Relaxed structures from a DFT study of one Cu atom on free-standing monolayer 1H-MoS2 with a vacancy of one Mo and three of its S neighbours (cut from the upper face)

They can include metastable forms and reference structures, such as a clean host or a free molecule. Learned potentials proposed many of the starting structures, and made any amorphous part.

A slab (CuMo26S51, net moment 1 μB), relaxed in r2SCAN+rVV10:
78
Lattice="14.2758 8.2421 0 -14.2758 8.2421 0 0 0 17" pbc="T T F"
S -3.218 1.857 6.883
S 0.026 1.863 6.869
S -1.642 4.611 6.888
S 1.608 4.624 6.892
S 9.507 7.355 6.929
S -11.103 10.017 6.948
S -4.812 4.58 6.993
S 4.753 4.586 6.97
S 7.925 4.586 6.98
S -9.6 7.32 7.007
S -6.389 7.322 7.008
S -3.215 7.33 6.985
S -0.023 7.349 6.959
S 3.166 7.35 6.981
S 6.326 7.348 6.986
S -7.95 10.073 6.986
S -4.785 10.064 6.996
S -1.614 10.069 6.997
S 1.564 10.081 6.996
S 4.729 10.101 7.01
S 7.894 10.097 7.003
S -3.154 12.789 6.963
S 0.024 12.819 6.978
S 6.282 12.841 7.032
S 3.105 12.88 7.022
S -1.315 15.614 7.327
Cu 0.236 0.369 8.41
Mo -1.595 2.764 8.362
Mo 1.549 2.791 8.378
Mo 11.111 8.264 8.405
Mo 4.729 2.756 8.521
Mo -3.194 5.483 8.52
Mo -0.021 5.478 8.469
Mo 3.153 5.501 8.515
Mo 6.332 5.509 8.531
Mo 9.539 5.516 8.512
Mo -1.615 8.23 8.536
Mo 1.566 8.239 8.536
Mo 7.928 8.25 8.537
Mo -6.365 10.994 8.543
Mo 9.515 10.985 8.531
Mo -1.598 13.662 8.51
Mo -6.382 5.497 8.569
Mo -7.98 8.248 8.554
Mo -4.792 8.237 8.556
Mo -11.144 8.257 8.569
Mo 4.739 8.255 8.553
Mo -3.202 10.981 8.558
Mo -0.027 10.978 8.554
Mo 3.133 11.011 8.56
Mo 6.312 11.002 8.573
Mo 1.503 13.743 8.585
Mo 4.682 13.769 8.584
S -12.962 7.489 9.909
S -3.031 1.771 10.006
S -1.558 4.493 10.011
S 1.518 4.524 10.022
S 9.603 7.359 10.039
S 3.048 1.884 10.056
S -4.761 4.563 10.097
S 4.735 4.584 10.078
S 7.937 4.608 10.074
S -6.386 7.334 10.116
S -3.19 7.299 10.095
S -0.024 7.283 10.064
S 3.146 7.312 10.094
S 6.344 7.334 10.097
S -9.594 7.384 10.131
S -7.974 10.093 10.095
S -4.791 10.072 10.112
S -1.613 10.051 10.106
S 1.554 10.059 10.106
S 4.721 10.083 10.12
S 7.938 10.072 10.101
S -3.191 12.847 10.097
S -0.075 12.835 10.126
S 3.064 12.848 10.13
S 6.296 12.838 10.128

A slab (CuMo26S51, net moment 1 μB), relaxed in r2SCAN+rVV10:
78
Lattice="14.2758 8.2421 0 -14.2758 8.2421 0 0 0 17" pbc="T T F"
Cu -1.36 0.968 6.494
S 11.018 10.114 7.092
S -1.646 15.406 7.127
S -1.596 4.63 7.239
S 9.415 7.302 7.168
S -3.177 12.722 7.234
S -4.79 4.614 7.327
S 1.648 4.567 7.325
S -3.187 7.339 7.329
S 0.013 7.325 7.328
S 3.185 7.333 7.344
S 6.32 7.333 7.316
S -4.768 10.046 7.332
S -11.067 10.053 7.343
S -1.577 10.051 7.315
S 1.602 10.062 7.325
S 4.76 10.087 7.339
S 7.901 10.107 7.307
S -6.373 12.792 7.298
S 0.063 12.803 7.255
S 3.171 12.854 7.329
S -7.965 4.612 7.366
S 4.763 4.582 7.356
S -9.581 7.349 7.38
S -6.367 7.33 7.357
S -7.929 10.068 7.355
S 0.143 1.498 7.932
Mo 11.053 8.178 8.585
Mo -1.573 2.791 8.689
Mo -1.617 13.696 8.706
Mo -4.742 2.745 8.825
Mo 7.94 8.245 8.831
Mo -4.744 13.733 8.784
Mo 1.704 2.812 8.909
Mo -9.565 5.521 8.92
Mo -6.357 5.502 8.909
Mo -3.17 5.5 8.867
Mo 0.014 5.468 8.856
Mo 3.188 5.519 8.918
Mo 6.359 5.506 8.88
Mo -7.939 8.247 8.917
Mo -4.763 8.236 8.905
Mo -1.586 8.233 8.88
Mo 1.594 8.243 8.892
Mo -11.128 8.304 8.943
Mo 4.767 8.257 8.897
Mo -9.492 10.998 8.92
Mo -6.332 10.988 8.89
Mo -3.171 10.973 8.866
Mo 0.003 10.987 8.855
Mo 3.171 10.998 8.885
Mo 6.341 11.003 8.896
Mo 1.561 13.723 8.867
S 1.128 15.774 9.744
S 11.262 9.934 10.226
S 9.636 7.332 10.3
S -4.734 4.543 10.421
S -1.563 4.483 10.366
S 7.983 4.61 10.405
S -3.163 7.308 10.445
S -0.002 7.299 10.425
S 6.389 7.344 10.43
S -1.575 10.077 10.427
S 1.574 10.087 10.434
S 7.98 10.07 10.405
S 3.082 12.841 10.449
S -3.147 12.885 10.352
S -0.089 12.893 10.374
S 3.168 1.862 10.506
S 1.573 4.601 10.471
S 4.793 4.603 10.463
S -6.349 7.325 10.473
S -9.578 7.376 10.477
S 3.184 7.351 10.463
S -7.902 10.086 10.466
S -4.742 10.083 10.45
S 4.76 10.09 10.455
S 6.322 12.831 10.463

A slab (CuMo26S51, net moment 1 μB), relaxed in r2SCAN+rVV10:
78
Lattice="14.2758 8.2421 0 -14.2758 8.2421 0 0 0 17" pbc="T T F"
S -1.597 4.559 6.928
S 9.481 7.343 6.887
S 11.078 10.085 6.882
S -3.181 12.764 6.892
S 0.069 12.833 6.949
S -1.581 15.514 6.868
S -7.96 4.608 7.032
S -4.778 4.584 7.003
S 1.643 4.564 6.962
S 4.768 4.59 6.997
S 7.919 4.572 6.96
S -9.582 7.34 7.022
S -6.364 7.323 7.01
S -3.181 7.316 6.986
S 0.01 7.313 6.98
S 3.187 7.338 6.996
S 6.34 7.346 6.985
S -11.069 10.038 6.978
S -7.929 10.074 6.996
S -4.763 10.052 6.981
S -1.575 10.06 6.971
S 1.597 10.075 6.987
S 4.76 10.099 7.009
S 7.923 10.105 6.993
S 3.156 12.881 7.008
S 0.115 1.558 7.326
Mo -1.581 2.715 8.404
Mo 11.104 8.226 8.36
Mo -1.624 13.732 8.378
Cu -0.181 16.079 8.408
Mo -4.736 2.736 8.53
Mo 1.665 2.78 8.51
Mo 0.012 5.45 8.512
Mo -3.161 5.479 8.537
Mo 6.36 5.51 8.536
Mo -1.586 8.23 8.531
Mo 1.592 8.242 8.544
Mo 7.95 8.251 8.52
Mo -6.333 10.993 8.536
Mo -3.168 10.988 8.516
Mo -0.002 10.996 8.521
Mo -4.735 13.747 8.469
Mo 4.775 2.761 8.555
Mo -9.564 5.53 8.585
Mo -6.353 5.502 8.573
Mo 3.184 5.51 8.558
Mo -4.761 8.237 8.553
Mo -11.131 8.296 8.585
Mo -7.95 8.251 8.56
Mo 4.766 8.258 8.557
Mo 3.162 11.013 8.554
Mo 6.343 11.005 8.569
Mo 1.572 13.749 8.57
S 1.327 15.709 9.91
S -1.552 4.473 10.038
S 9.627 7.329 10.011
S 11.247 9.966 10.005
S -3.14 12.892 10.022
S 3.142 1.874 10.125
S -7.95 4.598 10.129
S -4.734 4.559 10.101
S 1.574 4.566 10.097
S 4.785 4.598 10.106
S 7.976 4.606 10.064
S -6.352 7.339 10.121
S -3.16 7.308 10.097
S -0.002 7.291 10.074
S 3.177 7.34 10.112
S 6.379 7.34 10.095
S -9.576 7.391 10.13
S -7.915 10.093 10.106
S -4.741 10.088 10.094
S -1.584 10.076 10.079
S 1.567 10.086 10.095
S 4.752 10.09 10.117
S 7.964 10.068 10.097
S 3.104 12.843 10.132
S -0.089 12.887 10.057

A slab (CuMo26S51, net moment 1 μB), relaxed in r2SCAN+rVV10:
78
Lattice="14.2758 8.2421 0 -14.2758 8.2421 0 0 0 17" pbc="T T F"
S 0.001 1.981 6.798
S -3.219 1.859 6.934
S 3.217 1.858 6.942
S -1.623 4.641 6.956
S 1.624 4.637 6.959
S -9.473 7.328 6.996
S 9.469 7.326 6.989
S -3.187 12.764 6.992
S -0.001 12.754 6.96
S 3.184 12.766 6.997
S -4.776 4.577 7.063
S 4.775 4.575 7.065
S -6.335 7.32 7.088
S -3.183 7.338 7.081
S 3.182 7.336 7.082
S 6.334 7.32 7.087
S 0 7.354 7.058
S -7.922 10.072 7.077
S -4.766 10.057 7.089
S -1.582 10.058 7.079
S 1.583 10.058 7.081
S 4.765 10.056 7.09
S 7.92 10.073 7.074
S -6.354 12.805 7.074
S 6.351 12.807 7.075
S -1.521 15.6 7.12
S 1.489 15.621 7.179
Cu -0.058 0.351 8.294
Mo -1.571 2.759 8.388
Mo 1.568 2.757 8.392
Mo 11.085 8.239 8.445
Mo 0 5.47 8.548
Mo -11.08 8.242 8.457
Mo -1.595 13.701 8.453
Mo 1.592 13.696 8.46
Mo -4.736 2.733 8.595
Mo 4.736 2.734 8.6
Mo -6.346 5.487 8.636
Mo -3.17 5.48 8.602
Mo 3.169 5.479 8.605
Mo 6.346 5.487 8.636
Mo -7.94 8.233 8.626
Mo -1.586 8.234 8.635
Mo 1.586 8.233 8.636
Mo 7.942 8.234 8.622
Mo -6.345 10.982 8.641
Mo -3.171 10.989 8.627
Mo -0.001 10.999 8.619
Mo 3.172 10.987 8.629
Mo 6.345 10.982 8.64
Mo -4.729 13.744 8.582
Mo 4.728 13.745 8.587
Mo -4.759 8.235 8.653
Mo 4.759 8.234 8.653
S -2.996 1.749 10.056
S 2.997 1.753 10.063
S -1.535 4.459 10.072
S 1.533 4.46 10.075
S -9.617 7.336 10.123
S 9.623 7.337 10.114
S -3.113 12.887 10.122
S 3.113 12.883 10.127
S -0.003 12.991 10.098
S -4.735 4.547 10.172
S 4.736 4.549 10.174
S -6.363 7.317 10.199
S -3.16 7.292 10.191
S -0.001 7.27 10.162
S 3.161 7.292 10.193
S 6.366 7.318 10.197
S -7.967 10.066 10.18
S -4.75 10.08 10.201
S -1.578 10.084 10.185
S 1.578 10.084 10.185
S 4.752 10.078 10.202
S 7.97 10.065 10.178
S -6.31 12.835 10.171
S 6.312 12.834 10.172

A slab (Mo26S51), relaxed in r2SCAN+rVV10:
77
Lattice="14.2758 8.2421 0 -14.2758 8.2421 0 0 0 17" pbc="T T F"
S -3.217 1.863 6.879
S -1.629 4.614 6.909
S 9.471 7.356 6.91
S -7.981 4.614 7.025
S -4.803 4.595 6.997
S 1.622 4.584 6.952
S 4.758 4.601 6.994
S 7.925 4.595 6.98
S -9.575 7.347 7.004
S -6.371 7.336 7.003
S -3.202 7.343 6.986
S -0.011 7.333 6.979
S 3.169 7.348 6.993
S 6.321 7.353 6.986
S -11.094 10.061 6.961
S -7.935 10.091 6.993
S -4.774 10.076 6.993
S -1.6 10.072 6.993
S 1.574 10.078 6.993
S 4.743 10.101 7.003
S 7.9 10.113 6.997
S -3.154 12.797 6.952
S 0.021 12.829 6.961
S 3.132 12.87 7.003
S 0.05 1.616 7.377
S -1.369 15.643 7.377
Mo -1.613 2.78 8.38
Mo 11.067 8.258 8.38
Mo -4.757 2.753 8.532
Mo 1.631 2.801 8.494
Mo 4.756 2.769 8.546
Mo -3.192 5.506 8.532
Mo -0.01 5.472 8.506
Mo 6.344 5.522 8.54
Mo 9.537 5.524 8.506
Mo -1.605 8.239 8.54
Mo 1.575 8.245 8.545
Mo 7.916 8.263 8.533
Mo -6.348 11.008 8.546
Mo -0.015 10.99 8.545
Mo -1.605 13.682 8.494
Mo -9.583 5.539 8.57
Mo -6.374 5.513 8.567
Mo 3.168 5.52 8.551
Mo -11.126 8.305 8.554
Mo -7.952 8.262 8.551
Mo -4.779 8.251 8.556
Mo 4.746 8.265 8.557
Mo -3.19 10.989 8.551
Mo 3.15 11.007 8.551
Mo 6.32 11.016 8.567
Mo 1.526 13.734 8.553
S -13.119 7.58 9.402
S -3.033 1.757 10.014
S -1.581 4.511 10.032
S 9.583 7.365 10.032
S 3.114 1.872 10.109
S -7.977 4.612 10.121
S -4.761 4.576 10.098
S 1.552 4.577 10.085
S 4.762 4.601 10.101
S 7.953 4.619 10.079
S -6.371 7.345 10.119
S -3.185 7.321 10.103
S -0.018 7.297 10.079
S 3.16 7.342 10.111
S 6.348 7.349 10.103
S -9.591 7.402 10.114
S -7.937 10.1 10.101
S -4.772 10.086 10.111
S -1.598 10.069 10.101
S 1.565 10.076 10.101
S 4.735 10.097 10.119
S 7.938 10.087 10.098
S -3.181 12.861 10.085
S -0.059 12.861 10.108
S 3.075 12.857 10.114
